Relaxed structures from a DFT study of the gas-phase silylation Nb(CH3)3Cl2 + SiH4 → Nb(SiH3)(CH3)2Cl2 + CH4

They can include metastable forms and fragments. Learned potentials proposed many of the starting structures.

A free molecule (2 C, 2 Cl, 9 H, 1 Nb and 1 Si atoms, singlet), relaxed in ωB97X-D3(BJ):
15
pbc="F F F"
Nb 0.749 0.495 -0.525
C 0.221 -1.294 -1.589
H -0.654 -1.092 -2.227
H 0.065 -2.258 -1.085
H 1.116 -1.376 -2.241
C 0.405 1.522 1.328
H 1.344 2.113 1.373
H 0.277 0.993 2.283
H -0.438 2.223 1.207
Cl 2.794 -0.298 0.113
Cl 0.221 2.101 -2.04
Si -1.256 -0.568 0.627
H -2.199 -1.34 -0.23
H -0.554 -1.539 1.52
H -2.091 0.317 1.486
